Relaxed structures: Fm-3m Au(100) on Pnnm RuSb2(101)

5 cells of Au(100) on 1 of RuSb2(101), with [031] along [010]; the film is strained by +4.1% and +3.0% in the plane and −6.5% along its normal. The learned potential PET-MAD placed the film on the substrate, for up to three pairs of terminations. DFT then relaxed up to 6 Å on each side of the interface, with the rest of the substrate held and the rest of the film rigid, and the same atoms of each slab alone.

The interface (30 Au, 16 Ru and 32 Sb atoms), relaxed in r2SCAN+rVV10:
78
Lattice="6.6964 0 0 0 6.7652 0 0 0 46.08" pbc="T T F"
Sb 2.377 2.922 6.858
Sb 0.979 6.298 6.866
Ru 3.272 0.563 7.42
Ru 0.081 3.942 7.416
Sb 5.732 1.546 7.635
Sb 4.323 4.936 7.629
Sb 2.394 1.38 9.657
Sb 0.96 4.754 9.656
Ru 6.684 2.309 10.151
Ru 3.362 5.695 10.15
Sb 4.302 3.307 10.61
Sb 5.75 6.682 10.61
Sb 0.948 3.236 12.426
Sb 2.4 6.618 12.426
Ru 0 0.809 12.94
Ru 3.348 4.191 12.94
Sb 4.296 1.765 13.453
Sb 5.748 5.147 13.453
Sb 0.948 1.721 15.246
Sb 2.4 5.103 15.246
Ru 3.348 2.677 15.76
Ru 0 6.059 15.76
Sb 4.296 0.25 16.273
Sb 5.748 3.632 16.273
Sb 0.948 0.206 18.067
Sb 2.4 3.589 18.067
Ru 3.348 1.162 18.58
Ru 0 4.544 18.58
Sb 5.748 2.118 19.093
Sb 4.296 5.5 19.093
Sb 2.4 2.074 20.887
Sb 0.948 5.456 20.887
Ru 0 3.03 21.4
Ru 3.348 6.412 21.4
Sb 5.748 0.603 21.913
Sb 4.296 3.985 21.913
Sb 2.394 0.529 23.721
Sb 0.951 3.916 23.72
Ru 0.007 1.507 24.215
Ru 3.34 4.891 24.222
Sb 4.291 2.463 24.697
Sb 5.745 5.86 24.687
Sb 0.993 2.306 26.616
Sb 2.342 5.675 26.627
Ru 3.372 3.329 26.975
Ru 6.668 6.709 26.971
Sb 5.773 4.291 27.387
Sb 4.288 0.917 27.467
Au 1.855 2.51 29.379
Au 0.622 5.253 29.435
Au 6.048 1.133 29.523
Au 4.364 3.816 29.601
Au 3.127 6.519 29.602
Au 3.883 1.767 31.448
Au 6.546 3.206 31.379
Au 5.23 5.851 31.434
Au 1.195 0.511 31.497
Au 2.445 4.5 31.487
Au 4.533 3.829 33.344
Au 5.863 1.154 33.365
Au 1.85 2.491 33.386
Au 0.493 5.205 33.386
Au 3.199 6.528 33.374
Au 1.178 0.458 35.282
Au 3.857 1.811 35.282
Au 6.535 3.164 35.282
Au 2.517 4.518 35.282
Au 5.196 5.871 35.282
Au 5.865 1.133 37.23
Au 1.847 2.486 37.23
Au 4.526 3.839 37.23
Au 0.508 5.192 37.23
Au 3.187 6.545 37.23
Au 1.179 0.457 39.132
Au 3.857 1.81 39.132
Au 6.536 3.163 39.132
Au 2.518 4.516 39.132
Au 5.197 5.87 39.132

The slab of Pnnm RuSb2(101) alone (16 Ru and 32 Sb atoms), relaxed in r2SCAN+rVV10:
48
Lattice="6.6964 0 0 0 6.7652 0 0 0 34.56" pbc="T T F"
Sb 2.377 2.922 6.969
Sb 0.979 6.298 6.977
Ru 3.272 0.563 7.531
Ru 0.081 3.942 7.527
Sb 5.732 1.546 7.746
Sb 4.323 4.936 7.74
Sb 2.394 1.38 9.768
Sb 0.96 4.754 9.767
Ru 6.684 2.309 10.262
Ru 3.362 5.695 10.261
Sb 4.302 3.307 10.721
Sb 5.75 6.682 10.721
Sb 0.948 3.236 12.537
Sb 2.4 6.618 12.537
Ru 0 0.809 13.05
Ru 3.348 4.191 13.05
Sb 4.296 1.765 13.564
Sb 5.748 5.147 13.564
Sb 0.948 1.721 15.357
Sb 2.4 5.103 15.357
Ru 3.348 2.677 15.871
Ru 0 6.059 15.871
Sb 4.296 0.25 16.384
Sb 5.748 3.632 16.384
Sb 0.948 0.206 18.177
Sb 2.4 3.589 18.177
Ru 3.348 1.162 18.691
Ru 0 4.544 18.691
Sb 5.748 2.118 19.204
Sb 4.296 5.5 19.204
Sb 2.4 2.074 20.998
Sb 0.948 5.456 20.998
Ru 0 3.03 21.511
Ru 3.348 6.412 21.511
Sb 5.748 0.603 22.024
Sb 4.296 3.985 22.024
Sb 2.391 0.538 23.833
Sb 0.957 3.921 23.833
Ru 0.015 1.53 24.324
Ru 3.332 4.912 24.324
Sb 4.306 2.467 24.799
Sb 5.738 5.85 24.799
Sb 0.971 2.325 26.749
Sb 2.377 5.707 26.748
Ru 3.427 3.322 27.019
Ru 6.618 6.705 27.019
Sb 4.331 0.953 27.611
Sb 5.714 4.336 27.61

The strained slab of Fm-3m Au(100) alone (30 Au atoms), relaxed in r2SCAN+rVV10:
30
Lattice="6.6964 0 0 0 6.7652 0 0 0 23.04" pbc="T T F"
Au 5.853 1.127 6.7
Au 1.835 2.48 6.7
Au 4.513 3.833 6.7
Au 0.496 5.186 6.7
Au 3.174 6.54 6.7
Au 1.164 0.45 8.599
Au 3.843 1.803 8.599
Au 6.521 3.156 8.599
Au 2.503 4.509 8.599
Au 5.182 5.862 8.599
Au 5.851 1.127 10.55
Au 1.833 2.48 10.55
Au 4.512 3.833 10.55
Au 0.494 5.186 10.55
Au 3.173 6.539 10.55
Au 1.164 0.45 12.49
Au 3.843 1.803 12.49
Au 6.521 3.156 12.49
Au 2.503 4.509 12.49
Au 5.182 5.862 12.49
Au 5.851 1.124 14.438
Au 1.833 2.477 14.438
Au 4.512 3.83 14.438
Au 0.494 5.183 14.438
Au 3.173 6.536 14.438
Au 1.165 0.449 16.34
Au 3.843 1.802 16.34
Au 6.522 3.155 16.34
Au 2.504 4.508 16.34
Au 5.183 5.861 16.34
